Relaxed structures: R-3m Sr2NBr(10-14) on P-3m1 ZrS2(0001)

4 cells of Sr2NBr(10-14) on 12 of ZrS2(0001), with [12-3-1] along [5-4-10]; the film is strained by +3.4% and +1.0% in the plane and −0.8% along its normal. The learned potential PET-MAD placed the film on the substrate, for up to three pairs of terminations. DFT then relaxed up to 6 Å on each side of the interface, with the rest of the substrate held and the rest of the film rigid, and the same atoms of each slab alone.

The interface (28 Br, 28 N, 96 S, 56 Sr and 48 Zr atoms), relaxed in r2SCAN+rVV10:
256
Lattice="-1.8389 9.5554 0 -14.7115 0 0 0 0 56" pbc="T T F"
S -12.874 1.054 7.618
S -9.196 1.054 7.618
S -5.518 1.054 7.618
S -1.84 1.054 7.618
S -14.713 4.239 7.618
S -11.035 4.239 7.618
S -7.357 4.239 7.618
S -3.679 4.239 7.618
S -12.874 7.425 7.618
S -9.196 7.425 7.618
S -5.518 7.425 7.618
S -1.84 7.425 7.618
Zr -12.876 3.173 9.056
Zr -9.198 3.173 9.056
Zr -5.52 3.173 9.056
Zr -1.843 3.173 9.056
Zr -14.715 6.358 9.056
Zr -11.037 6.358 9.056
Zr -7.359 6.358 9.056
Zr -3.681 6.358 9.056
Zr -12.876 9.543 9.056
Zr -9.198 9.543 9.056
Zr -5.521 9.543 9.056
Zr -1.843 9.543 9.056
S -14.712 2.119 10.49
S -11.034 2.119 10.49
S -7.356 2.119 10.49
S -3.678 2.119 10.49
S -12.873 5.305 10.49
S -9.195 5.305 10.49
S -5.517 5.305 10.49
S -1.839 5.305 10.49
S -14.712 8.49 10.49
S -11.034 8.49 10.49
S -7.356 8.49 10.49
S -3.678 8.49 10.49
S -12.873 1.062 13.412
S -9.195 1.062 13.412
S -5.517 1.062 13.412
S -1.839 1.062 13.412
S -14.711 4.247 13.412
S -11.034 4.247 13.412
S -7.356 4.247 13.412
S -3.678 4.247 13.412
S -12.873 7.432 13.412
S -9.195 7.432 13.412
S -5.517 7.432 13.412
S -1.839 7.432 13.412
Zr -11.034 0 14.852
Zr -7.356 0 14.852
Zr -3.678 0 14.852
Zr 0 0 14.852
Zr -12.873 3.185 14.852
Zr -9.195 3.185 14.852
Zr -5.517 3.185 14.852
Zr -1.839 3.185 14.852
Zr -14.711 6.37 14.852
Zr -11.034 6.37 14.852
Zr -7.356 6.37 14.852
Zr -3.678 6.37 14.852
S -14.711 2.123 16.293
S -11.034 2.123 16.293
S -7.356 2.123 16.293
S -3.678 2.123 16.293
S -12.873 5.309 16.293
S -9.195 5.309 16.293
S -5.517 5.309 16.293
S -1.839 5.309 16.293
S -14.711 8.494 16.293
S -11.034 8.494 16.293
S -7.356 8.494 16.293
S -3.678 8.494 16.293
S -12.873 1.062 19.268
S -9.195 1.062 19.268
S -5.517 1.062 19.268
S -1.839 1.062 19.268
S -14.711 4.247 19.268
S -11.034 4.247 19.268
S -7.356 4.247 19.268
S -3.678 4.247 19.268
S -12.873 7.432 19.268
S -9.195 7.432 19.268
S -5.517 7.432 19.268
S -1.839 7.432 19.268
Zr -11.034 0 20.709
Zr -7.356 0 20.709
Zr -3.678 0 20.709
Zr 0 0 20.709
Zr -12.873 3.185 20.709
Zr -9.195 3.185 20.709
Zr -5.517 3.185 20.709
Zr -1.839 3.185 20.709
Zr -14.711 6.37 20.709
Zr -11.034 6.37 20.709
Zr -7.356 6.37 20.709
Zr -3.678 6.37 20.709
S -14.711 2.123 22.15
S -11.034 2.123 22.15
S -7.356 2.123 22.15
S -3.678 2.123 22.15
S -12.873 5.309 22.15
S -9.195 5.309 22.15
S -5.517 5.309 22.15
S -1.839 5.309 22.15
S -14.711 8.494 22.15
S -11.034 8.494 22.15
S -7.356 8.494 22.15
S -3.678 8.494 22.15
S -12.874 1.047 25.125
S -5.583 1.036 25.085
S -9.211 1.07 25.138
S -1.839 1.056 25.086
S -14.737 4.245 25.102
S -7.378 4.232 25.081
S -3.693 4.239 25.079
S -11.026 4.269 25.104
S -5.531 7.429 25.056
S -1.858 7.438 25.097
S -12.89 7.463 25.133
S -9.213 7.454 25.11
Zr -3.71 0.023 26.487
Zr -12.871 3.192 26.491
Zr -9.19 3.184 26.546
Zr -5.521 3.158 26.512
Zr -1.896 3.18 26.522
Zr -14.753 6.369 26.518
Zr -11.047 6.395 26.524
Zr -7.348 6.364 26.484
Zr -3.718 6.362 26.514
Zr -1.874 9.541 26.538
Zr -11.043 0.01 26.594
Zr -7.385 0.003 26.572
S -5.535 5.283 27.945
S -14.719 2.128 27.986
S -7.354 2.127 28.05
S -3.701 2.106 28.036
S -11.051 2.163 28.007
S -12.915 5.317 27.992
S -9.201 5.336 28.006
S -1.865 5.301 28.025
S -14.748 8.48 28.041
S -7.354 8.475 28.029
S -3.746 8.494 27.968
S -11.053 8.476 28.087
Sr -9.024 7.191 30.583
Sr -5.798 9.518 30.646
Sr -12.179 4.663 30.815
Sr -0.717 2.336 30.863
Sr -9.172 0.356 31.139
Br -12.325 1.24 31.08
Sr -5.965 2.728 31.104
Br -9.078 3.623 31.075
Br -5.88 6.17 31.113
Sr -14.199 7.442 31.113
Br -2.567 8.436 31.1
N -6.509 0.113 31.208
N -3.304 2.463 31.226
Sr -2.716 5.127 31.165
N -11.551 7.217 31.232
N -14.76 4.807 31.291
Sr -6.607 0.21 33.635
Sr -3.43 2.606 33.653
Sr -14.881 5.014 33.69
Sr -11.646 7.393 33.651
Br -8.563 6.426 33.843
N -9.25 0.449 33.869
Br -15.002 1.649 33.912
N -6.037 2.849 33.873
Br -11.771 4.025 33.898
N -2.822 5.233 33.878
N -14.298 7.613 33.895
Br -5.331 8.84 33.855
Sr -11.871 0.65 34.076
Sr -8.65 3.052 34.077
Sr -5.448 5.452 34.081
Sr -2.218 7.834 34.085
Sr -9.3 0.513 36.469
Sr -6.082 2.902 36.469
Sr -2.863 5.291 36.469
Sr -14.357 7.68 36.469
N -11.921 0.75 36.723
Br -2.959 1.943 36.725
N -8.703 3.139 36.723
Br -14.452 4.332 36.725
N -5.485 5.528 36.723
Br -11.234 6.721 36.725
N -2.267 7.917 36.723
Br -8.016 9.11 36.725
Sr -14.54 0.986 36.976
Sr -11.322 3.375 36.976
Sr -8.104 5.764 36.976
Sr -4.886 8.153 36.976
Sr -11.967 0.818 39.332
Sr -8.749 3.207 39.332
Sr -5.531 5.596 39.332
Sr -2.312 7.984 39.332
N -14.589 1.055 39.585
Br -5.626 2.248 39.588
N -11.37 3.444 39.585
Br -2.408 4.637 39.588
N -8.152 5.833 39.585
Br -13.901 7.026 39.588
N -4.934 8.222 39.585
Br -10.683 9.415 39.588
Sr -2.496 1.291 39.838
Sr -13.989 3.68 39.838
Sr -10.771 6.069 39.838
Sr -7.553 8.458 39.838
Sr -14.634 1.123 42.194
Sr -11.416 3.512 42.194
Sr -8.198 5.901 42.194
Sr -4.979 8.29 42.194
N -2.544 1.36 42.448
N -14.037 3.749 42.448
N -10.819 6.138 42.448
N -7.601 8.527 42.448
Br -11.511 0.164 42.451
Br -8.293 2.553 42.451
Br -5.075 4.942 42.451
Br -1.857 7.331 42.451
Sr -5.163 1.596 42.701
Sr -1.945 3.985 42.701
Sr -13.438 6.374 42.701
Sr -10.22 8.762 42.701
Sr -2.596 1.447 45.097
Sr -14.09 3.835 45.097
Sr -10.871 6.224 45.097
Sr -7.653 8.613 45.097
Br -14.207 0.506 45.313
N -5.211 1.661 45.307
Br -10.989 2.895 45.313
N -1.993 4.049 45.307
Br -7.771 5.284 45.313
N -13.486 6.438 45.307
Br -4.552 7.673 45.313
N -10.268 8.827 45.307
Sr -7.849 1.908 45.484
Sr -4.631 4.297 45.484
Sr -1.413 6.686 45.484
Sr -12.906 9.074 45.484
Sr -5.313 1.809 47.909
N -7.97 2.098 47.942
Sr -2.095 4.198 47.909
N -4.752 4.487 47.942
Sr -13.588 6.587 47.909
N -1.534 6.876 47.942
Sr -10.37 8.976 47.909
N -13.027 9.265 47.942
Br -2.192 0.852 48.35
Sr -10.491 2.151 48.328
Br -13.685 3.24 48.35
Sr -7.273 4.54 48.328
Br -10.467 5.629 48.35
Sr -4.054 6.929 48.328
Br -7.249 8.018 48.35
Sr -15.548 9.317 48.328

The strained slab of R-3m Sr2NBr(10-14) alone (28 Br, 28 N and 56 Sr atoms), relaxed in r2SCAN+rVV10:
112
Lattice="-1.8389 9.5554 0 -14.7115 0 0 0 0 30.72" pbc="T T F"
Br -12.287 1.251 6.588
Sr -0.75 2.358 6.65
Br -9.068 3.639 6.589
Sr -12.243 4.746 6.65
Br -5.85 6.027 6.589
Sr -9.026 7.136 6.649
Br -2.632 8.417 6.588
Sr -5.807 9.525 6.649
N -6.498 0.026 7.029
N -3.28 2.414 7.029
N -14.773 4.803 7.029
N -11.555 7.19 7.028
Sr -9.151 0.302 7.055
Sr -5.934 2.689 7.054
Sr -2.716 5.078 7.055
Sr -14.208 7.466 7.053
Sr -6.613 0.21 9.476
Sr -3.395 2.599 9.476
Sr -14.888 4.989 9.476
Sr -11.671 7.377 9.475
N -9.261 0.455 9.636
Br -14.979 1.603 9.629
N -6.043 2.843 9.637
Br -11.76 3.992 9.629
N -2.825 5.232 9.636
Br -8.542 6.381 9.629
N -14.318 7.62 9.636
Br -5.324 8.77 9.629
Sr -11.879 0.661 9.852
Sr -8.661 3.05 9.853
Sr -5.443 5.439 9.852
Sr -2.225 7.827 9.852
Sr -9.305 0.509 12.243
Sr -6.087 2.898 12.243
Sr -2.869 5.287 12.243
Sr -14.362 7.676 12.243
N -11.927 0.746 12.496
Br -2.964 1.939 12.499
N -8.709 3.135 12.496
Br -14.457 4.328 12.499
N -5.491 5.524 12.496
Br -11.239 6.717 12.499
N -2.272 7.913 12.496
Br -8.021 9.105 12.499
Sr -14.546 0.982 12.749
Sr -11.328 3.371 12.749
Sr -8.11 5.76 12.749
Sr -4.891 8.149 12.749
Sr -11.972 0.814 15.105
Sr -8.754 3.203 15.105
Sr -5.536 5.592 15.105
Sr -2.318 7.98 15.105
N -14.594 1.051 15.359
Br -5.631 2.244 15.362
N -11.376 3.44 15.359
Br -2.413 4.633 15.362
N -8.158 5.829 15.359
Br -13.906 7.021 15.362
N -4.939 8.217 15.359
Br -10.688 9.41 15.362
Sr -2.501 1.287 15.612
Sr -13.995 3.676 15.612
Sr -10.777 6.065 15.612
Sr -7.559 8.454 15.612
Sr -14.639 1.119 17.968
Sr -11.421 3.508 17.968
Sr -8.203 5.896 17.968
Sr -4.985 8.285 17.968
Br -11.516 0.16 18.224
N -2.55 1.356 18.221
Br -8.298 2.549 18.224
N -14.043 3.745 18.221
Br -5.08 4.938 18.224
N -10.825 6.134 18.221
Br -1.862 7.327 18.224
N -7.607 8.523 18.221
Sr -5.168 1.592 18.474
Sr -1.95 3.981 18.474
Sr -13.444 6.37 18.474
Sr -10.226 8.758 18.474
Sr -2.602 1.442 20.87
Sr -14.095 3.831 20.87
Sr -10.877 6.22 20.87
Sr -7.659 8.609 20.87
Br -14.212 0.502 21.087
N -5.216 1.656 21.08
Br -10.994 2.891 21.087
N -1.998 4.045 21.08
Br -7.776 5.28 21.087
N -13.492 6.434 21.08
Br -4.558 7.669 21.087
N -10.273 8.823 21.08
Sr -7.855 1.904 21.257
Sr -4.637 4.293 21.257
Sr -1.419 6.681 21.257
Sr -12.912 9.07 21.257
Sr -5.318 1.805 23.682
N -7.975 2.094 23.715
Sr -2.1 4.194 23.682
N -4.757 4.483 23.715
Sr -13.593 6.583 23.682
N -1.539 6.872 23.715
Sr -10.375 8.972 23.682
N -13.032 9.261 23.715
Br -2.197 0.847 24.123
Sr -10.496 2.147 24.102
Br -13.69 3.236 24.123
Sr -7.278 4.536 24.102
Br -10.472 5.625 24.123
Sr -4.06 6.925 24.102
Br -7.254 8.014 24.123
Sr -15.553 9.313 24.102
